Relaxed structures from a DFT study of these cases:
- Ti in place of one Ru atom 1.3 Å below the Al-terminated RuAl(100) surface
- Ti in place of one Ru atom 4.3 Å below the Al-terminated RuAl(100) surface

They can include metastable forms, forms that only their symmetry keeps from distorting, and reference structures, such as a clean host or a free molecule. Many lattices were held, and may come from another functional. Learned potentials proposed many of the starting structures, and made any amorphous part.

A slab (40 Al, 31 Ru and 1 Ti atoms), relaxed in rev-vdW-DF2 with the first 24 atoms held:
72
Lattice="8.4615 0 0 0 8.4615 0 0 0 25.5" pbc="T T F"
Al 0 0 5.5
Al 4.231 0 5.5
Al 2.115 2.115 5.5
Al 6.346 2.115 5.5
Al 0 4.231 5.5
Al 4.231 4.231 5.5
Al 2.115 6.346 5.5
Al 6.346 6.346 5.5
Ru 2.115 0 6.996
Ru 6.346 0 6.996
Ru 0 2.115 6.996
Ru 4.231 2.115 6.996
Ru 2.115 4.231 6.996
Ru 6.346 4.231 6.996
Ru 0 6.346 6.996
Ru 4.231 6.346 6.996
Al 0 0 8.492
Al 4.231 0 8.492
Al 2.115 2.115 8.492
Al 6.346 2.115 8.492
Al 0 4.231 8.492
Al 4.231 4.231 8.492
Al 2.115 6.346 8.492
Al 6.346 6.346 8.492
Ru 2.115 0 9.985
Ru 6.346 0 9.993
Ru 0.002 2.113 9.989
Ru 4.229 2.113 9.989
Ru 2.115 4.231 9.993
Ru 6.346 4.231 9.975
Ru 0.002 6.348 9.989
Ru 4.229 6.348 9.989
Al 0.035 0 11.485
Al 4.196 0 11.485
Al 2.116 2.081 11.485
Al 6.347 2.138 11.476
Al 4.253 4.231 11.476
Al 8.439 4.231 11.476
Al 6.346 6.324 11.476
Al 2.116 6.382 11.485
Ru 6.346 0.001 12.905
Ru 2.115 4.231 12.905
Ru 0.002 2.113 12.982
Ru 4.229 2.114 12.982
Ru 6.346 4.231 12.992
Ru 0.002 6.348 12.982
Ru 4.229 6.348 12.983
Ru 2.116 0 13.233
Al 4.399 0.001 14.405
Al 8.292 0 14.405
Al 2.115 2.285 14.405
Al 2.115 6.178 14.404
Al 6.346 2.111 14.45
Al 0.005 4.231 14.45
Al 4.224 4.231 14.451
Al 6.346 6.353 14.451
Ti 2.115 0.001 15.78
Ru 0.067 2.048 16.044
Ru 4.162 2.049 16.045
Ru 6.345 4.233 16.011
Ru 0.067 6.415 16.045
Ru 4.162 6.415 16.046
Ru 6.345 0.002 16.074
Ru 2.114 4.232 16.073
Al 6.345 2.137 17.268
Al 4.248 4.232 17.268
Al 8.441 4.232 17.268
Al 6.345 6.329 17.269
Al 4.267 0.002 17.399
Al 8.424 0.002 17.399
Al 2.114 2.154 17.398
Al 2.114 6.31 17.399

A slab (40 Al, 31 Ru and 1 Ti atoms), relaxed in rev-vdW-DF2 with the first 24 atoms held:
72
Lattice="8.4615 0 0 0 8.4615 0 0 0 25.5" pbc="T T F"
Al 0 0 5.5
Al 4.231 0 5.5
Al 2.115 2.115 5.5
Al 6.346 2.115 5.5
Al 0 4.231 5.5
Al 4.231 4.231 5.5
Al 2.115 6.346 5.5
Al 6.346 6.346 5.5
Ru 2.115 0 6.996
Ru 6.346 0 6.996
Ru 0 2.115 6.996
Ru 4.231 2.115 6.996
Ru 2.115 4.231 6.996
Ru 6.346 4.231 6.996
Ru 0 6.346 6.996
Ru 4.231 6.346 6.996
Al 0 0 8.492
Al 4.231 0 8.492
Al 2.115 2.115 8.492
Al 6.346 2.115 8.492
Al 0 4.231 8.492
Al 4.231 4.231 8.492
Al 2.115 6.346 8.492
Al 6.346 6.346 8.492
Ru 2.12 0.005 9.988
Ru 6.341 0.005 9.988
Ru 0 2.115 9.957
Ru 4.231 2.115 9.991
Ru 2.12 4.226 9.988
Ru 6.341 4.226 9.989
Ru 4.23 6.346 9.956
Ru 0 6.346 10.091
Al 0 0.084 11.423
Al 0 4.146 11.422
Al 2.2 6.346 11.423
Al 6.261 6.346 11.422
Al 4.231 0.016 11.504
Al 2.132 2.115 11.504
Al 6.329 2.115 11.504
Al 4.231 4.214 11.504
Ru 0 2.114 12.969
Ru 4.23 2.115 13.013
Ru 2.041 4.304 12.993
Ru 6.421 4.305 12.993
Ti -0.001 6.345 13.032
Ru 4.23 6.345 12.969
Ru 2.041 8.387 12.993
Ru 6.42 8.387 12.993
Al 0 0.152 14.529
Al 2.114 2.115 14.464
Al 6.347 2.115 14.464
Al 0 4.076 14.529
Al 4.231 4.231 14.464
Al 2.268 6.345 14.529
Al 6.192 6.346 14.529
Al 4.23 8.459 14.464
Ru 0 6.345 15.764
Ru 4.23 2.114 16.041
Ru -0.001 2.114 16.112
Ru 2.105 4.24 16.058
Ru 6.356 4.24 16.058
Ru 4.23 6.345 16.112
Ru 2.105 8.451 16.058
Ru 6.355 8.451 16.058
Al 4.23 0.006 17.308
Al 2.122 2.115 17.308
Al 6.339 2.115 17.308
Al 4.231 4.223 17.308
Al 0 4.286 17.305
Al 2.058 6.345 17.304
Al 6.403 6.345 17.304
Al 0 8.403 17.304
